Relaxed structures: TiN(001) on LaAlO3(10−10) (rhombohedral perovskite structure)

The metal film is strained to fit the substrate, and the learned potential PET-MAD placed it. DFT then relaxed the substrate's upper half and the film's two nearest planes, with the rest of the film rigid.

The substrate's slab alone (24 Al, 24 La and 72 O atoms), relaxed in r2SCAN+rVV10:
120
Lattice="-4.056 9.9083 0 -12.1024 -4.9542 0 0 0 29.0437" pbc="T T F"
O -9.143 -3.412 5.501
O -11.171 1.542 5.501
O -4.887 3.45 5.5
O -6.915 8.405 5.5
La -1.154 -0.43 6.414
La -9.204 1.975 6.414
La -3.182 4.524 6.414
La -11.232 6.929 6.414
O -8.427 -0.256 6.62
O -2.165 1.704 6.619
O -10.455 4.698 6.62
O -4.193 6.659 6.619
Al -4.099 -1.662 6.667
Al -12.167 0.79 6.667
Al -6.127 3.293 6.667
Al -14.195 5.744 6.667
O -12.676 -0.862 6.94
O -5.618 -0.837 6.939
O -14.704 4.093 6.94
O -7.646 4.117 6.939
O -11.534 -3.302 7.311
O -13.562 1.652 7.311
O -6.52 1.701 7.312
O -8.548 6.655 7.312
Al -7.066 -0.016 7.87
Al -1.026 2.49 7.869
Al -9.094 4.938 7.87
Al -3.054 7.444 7.869
La -10.05 -1.262 8.011
La -4.028 1.285 8.011
La -12.078 3.692 8.011
La -6.056 6.24 8.011
O -3.108 -1.03 8.05
O -11.018 1.033 8.05
O -5.136 3.924 8.05
O -13.046 5.987 8.05
O -7.554 -1.738 8.636
O -9.582 3.217 8.636
O -2.582 3.373 8.636
O -4.61 8.328 8.636
O -8.498 0.82 8.993
O -1.46 0.888 8.992
O -10.526 5.774 8.993
O -3.488 5.842 8.992
O -12.173 -1.861 9.473
O -5.961 0.223 9.473
O -14.201 3.093 9.473
O -7.989 5.178 9.473
La -11.146 -4.558 9.594
Al -2.006 -0.817 9.596
La -13.174 0.396 9.594
Al -10.082 1.654 9.596
La -7.12 2.866 9.595
Al -4.034 4.137 9.596
Al -12.11 6.608 9.596
La -9.148 7.82 9.595
O -9.612 -2.408 10.194
O -4.518 2.408 10.194
O -11.64 2.546 10.194
O -6.546 7.362 10.194
O -3.478 -0.042 10.493
O -10.588 0.069 10.493
O -5.505 4.912 10.493
O -12.616 5.023 10.493
Al -11.103 -1.662 11.062
La -8.02 -0.386 11.054
Al -5.059 0.831 11.063
La -1.965 2.083 11.053
Al -13.131 3.292 11.062
La -10.048 4.568 11.054
Al -7.087 5.785 11.063
La -3.993 7.037 11.053
O -7.15 -2.687 11.174
O -9.178 2.267 11.174
O -2.959 4.333 11.174
O -4.987 9.287 11.174
O -11.653 -3.367 11.652
O -13.681 1.587 11.652
O -6.646 1.661 11.652
O -8.674 6.615 11.652
O -12.552 -0.893 12.02
O -5.552 -0.734 12.02
O -14.58 4.061 12.02
O -7.58 4.221 12.02
O -9.999 -1.465 12.611
O -4.133 1.465 12.611
O -12.027 3.489 12.611
O -6.161 6.419 12.611
La -3.062 -1.208 12.653
La -11.11 1.191 12.652
La -5.09 3.747 12.653
La -13.138 6.145 12.652
Al -6.045 -2.458 12.781
Al -14.113 -0.01 12.78
Al -8.073 2.496 12.781
Al -16.141 4.945 12.78
O -8.625 0.779 13.333
O -1.579 0.828 13.333
O -10.653 5.734 13.333
O -3.607 5.782 13.333
O -7.489 -1.632 13.719
O -9.517 3.322 13.719
O -2.461 3.343 13.719
O -4.489 8.298 13.719
O -10.955 -4.175 14.036
Al -9.012 -0.812 13.984
O -12.983 0.78 14.036
Al -2.971 1.691 13.984
O -6.715 2.725 14.036
Al -11.04 4.142 13.984
Al -4.999 6.645 13.984
O -8.743 7.68 14.036
La -11.957 -2.044 14.245
La -5.935 0.505 14.245
La -13.985 2.91 14.245
La -7.963 5.459 14.245
O -10.257 -0.946 15.145
O -3.952 0.912 15.144
O -12.285 4.008 15.145
O -5.98 5.866 15.144

The strained film alone (64 N and 64 Ti atoms), relaxed in r2SCAN+rVV10:
128
Lattice="-4.056 9.9083 0 -12.1024 -4.9542 0 0 0 29.0437" pbc="T T F"
N -10.121 -4.005 17.292
N -4.07 -1.528 17.292
N -6.846 -1.218 17.292
N -9.622 -0.908 17.292
N -12.398 -0.599 17.292
N -0.795 1.259 17.292
N -3.571 1.569 17.292
N -6.347 1.878 17.292
N -9.123 2.188 17.292
N -11.899 2.498 17.292
N -14.676 2.807 17.292
N -3.072 4.665 17.292
N -5.848 4.975 17.292
N -8.624 5.284 17.292
N -11.401 5.594 17.292
N -5.349 8.071 17.292
Ti -8.483 -2.611 17.447
Ti -11.259 -2.302 17.447
Ti -2.432 -0.134 17.447
Ti -5.208 0.176 17.447
Ti -7.984 0.485 17.447
Ti -10.761 0.795 17.447
Ti -13.537 1.104 17.447
Ti -1.933 2.962 17.447
Ti -4.709 3.272 17.447
Ti -7.486 3.582 17.447
Ti -10.262 3.891 17.447
Ti -13.038 4.201 17.447
Ti -15.814 4.511 17.447
Ti -4.211 6.368 17.447
Ti -6.987 6.678 17.447
Ti -9.763 6.988 17.447
N -8.483 -2.611 19.442
N -11.259 -2.301 19.442
N -2.432 -0.134 19.442
N -5.208 0.176 19.442
N -7.984 0.485 19.442
N -10.761 0.795 19.442
N -13.537 1.105 19.442
N -1.933 2.963 19.442
N -4.709 3.272 19.442
N -7.486 3.582 19.442
N -10.262 3.892 19.442
N -13.038 4.201 19.442
N -15.814 4.511 19.442
N -4.211 6.369 19.442
N -6.987 6.678 19.442
N -9.763 6.988 19.442
Ti -10.121 -4.004 19.463
Ti -4.07 -1.527 19.463
Ti -6.846 -1.218 19.463
Ti -9.622 -0.908 19.463
Ti -12.398 -0.598 19.463
Ti -0.795 1.26 19.463
Ti -3.571 1.569 19.463
Ti -6.347 1.879 19.463
Ti -9.123 2.188 19.463
Ti -11.899 2.498 19.463
Ti -14.676 2.808 19.463
Ti -3.072 4.666 19.463
Ti -5.848 4.975 19.463
Ti -8.624 5.285 19.463
Ti -11.401 5.594 19.463
Ti -5.349 8.072 19.463
N -10.121 -4.005 21.575
Ti -8.484 -2.611 21.575
Ti -11.26 -2.302 21.575
N -4.07 -1.528 21.575
N -6.846 -1.218 21.575
N -9.622 -0.908 21.575
N -12.399 -0.599 21.575
Ti -2.432 -0.134 21.575
Ti -5.209 0.175 21.575
Ti -7.985 0.485 21.575
Ti -10.761 0.795 21.575
Ti -13.537 1.104 21.575
N -0.795 1.259 21.575
N -3.571 1.569 21.575
N -6.347 1.878 21.575
N -9.124 2.188 21.575
N -11.9 2.498 21.575
N -14.676 2.807 21.575
Ti -1.934 2.962 21.575
Ti -4.71 3.272 21.575
Ti -7.486 3.581 21.575
Ti -10.262 3.891 21.575
Ti -13.039 4.2 21.575
Ti -15.815 4.51 21.575
N -3.072 4.665 21.575
N -5.849 4.975 21.575
N -8.625 5.284 21.575
N -11.401 5.594 21.575
Ti -4.211 6.368 21.575
Ti -6.987 6.678 21.575
Ti -9.764 6.987 21.575
N -5.35 8.071 21.575
Ti -10.121 -4.005 23.688
N -8.484 -2.611 23.688
N -11.26 -2.302 23.688
Ti -4.07 -1.528 23.688
Ti -6.846 -1.218 23.688
Ti -9.622 -0.908 23.688
Ti -12.399 -0.599 23.688
N -2.432 -0.134 23.688
N -5.209 0.175 23.688
N -7.985 0.485 23.688
N -10.761 0.795 23.688
N -13.537 1.104 23.688
Ti -0.795 1.259 23.688
Ti -3.571 1.569 23.688
Ti -6.347 1.878 23.688
Ti -9.124 2.188 23.688
Ti -11.9 2.498 23.688
Ti -14.676 2.807 23.688
N -1.934 2.962 23.688
N -4.71 3.272 23.688
N -7.486 3.581 23.688
N -10.262 3.891 23.688
N -13.039 4.2 23.688
N -15.815 4.51 23.688
Ti -3.072 4.665 23.688
Ti -5.849 4.975 23.688
Ti -8.625 5.284 23.688
Ti -11.401 5.594 23.688
N -4.211 6.368 23.688
N -6.987 6.678 23.688
N -9.764 6.987 23.688
Ti -5.35 8.071 23.688
